Relaxed structures: Pm-3m TiRu(111) on R-3m Bi2Se3(0001)

1 cell of TiRu(111) on 1 of Bi2Se3(0001), with [1-10] along [1-210]; the film is strained by −4.3% and −4.3% in the plane and +4.6% along its normal. The learned potential PET-MAD placed the film on the substrate, for up to three pairs of terminations. DFT then relaxed up to 6 Å on each side of the interface, with the rest of the substrate held and the rest of the film rigid, and the same atoms of each slab alone.

The interface (6 Bi, 7 Ru, 9 Se and 7 Ti atoms), relaxed in r2SCAN+rVV10:
29
Lattice="4.1476 0 0 -2.0738 3.5919 0 0 0 53.76" pbc="T T F"
Se 0.008 0.007 6.666
Bi 2.08 1.204 8.205
Se 0.005 2.398 10.141
Bi 0 0 12.06
Se 2.074 1.197 13.619
Se 0 2.395 16.366
Bi 0 0 17.925
Se 2.074 1.197 19.86
Bi 0 2.395 21.796
Se 0 0 23.354
Se 2.074 1.197 26.101
Bi 0 2.395 27.66
Se -2.035 3.56 29.586
Bi 1.127 1.736 31.592
Se -1.751 3.384 33.899
Ti 0.198 2.247 35.275
Ru -1.903 3.457 36.364
Ti 2.253 1.058 37.209
Ru 0.175 2.257 38.128
Ti -1.899 3.453 39.095
Ru 2.249 1.058 39.988
Ti 0.178 2.254 40.918
Ru -1.896 3.451 41.843
Ti 2.252 1.057 42.771
Ru 0.178 2.253 43.679
Ti -1.895 3.451 44.652
Ru 2.251 1.056 45.461
Ti 0.179 2.252 46.489
Ru -1.895 3.451 47.149

The strained slab of Pm-3m TiRu(111) alone (7 Ru and 7 Ti atoms), relaxed in r2SCAN+rVV10:
14
Lattice="4.1476 0 0 -2.0738 3.5919 0 0 0 25.6" pbc="T T F"
Ti 0.161 2.244 6.967
Ru -1.915 3.442 7.881
Ti 2.233 1.047 8.666
Ru 0.159 2.245 9.653
Ti -1.914 3.441 10.574
Ru 2.236 1.045 11.505
Ti 0.163 2.242 12.417
Ru -1.911 3.439 13.342
Ti 2.237 1.045 14.27
Ru 0.163 2.241 15.178
Ti -1.91 3.438 16.151
Ru 2.236 1.044 16.96
Ti 0.164 2.24 17.988
Ru -1.91 3.438 18.648

The interface (6 Bi, 7 Ru, 9 Se and 7 Ti atoms), relaxed in r2SCAN+rVV10:
29
Lattice="4.1476 0 0 -2.0738 3.5919 0 0 0 53.76" pbc="T T F"
Se 0.008 0.007 6.936
Bi 2.08 1.204 8.474
Se 0.005 2.398 10.411
Bi 0 0 12.33
Se 2.074 1.197 13.889
Se 0 2.395 16.635
Bi 0 0 18.194
Se 2.074 1.197 20.13
Bi 0 2.395 22.065
Se 0 0 23.624
Se 2.074 1.197 26.37
Bi 0 2.395 27.929
Se 2.071 3.581 29.945
Bi 2.206 1.27 31.771
Se -0.014 2.394 33.511
Ru 1.173 0.687 35.066
Ti -0.993 1.832 35.867
Ru 1.109 3.043 36.851
Ti 1.103 0.645 37.708
Ru -0.964 1.845 38.644
Ti 1.112 3.042 39.559
Ru 1.115 0.646 40.483
Ti -0.959 1.843 41.408
Ru 1.115 3.04 42.316
Ti 1.115 0.646 43.262
Ru -0.96 1.842 44.151
Ti 1.115 3.039 45.163
Ru 1.116 0.645 45.939
Ti -0.959 1.839 46.875

The strained slab of Pm-3m TiRu(111) alone (7 Ru and 7 Ti atoms), relaxed in r2SCAN+rVV10:
14
Lattice="4.1476 0 0 -2.0738 3.5919 0 0 0 25.6" pbc="T T F"
Ru 1.106 0.649 6.945
Ti -0.964 1.844 7.658
Ru 1.109 3.042 8.613
Ti 1.11 0.647 9.463
Ru -0.966 1.845 10.423
Ti 1.112 3.04 11.334
Ru 1.113 0.645 12.258
Ti -0.961 1.842 13.183
Ru 1.113 3.039 14.09
Ti 1.113 0.645 15.037
Ru -0.962 1.841 15.926
Ti 1.113 3.038 16.937
Ru 1.114 0.644 17.713
Ti -0.961 1.838 18.649
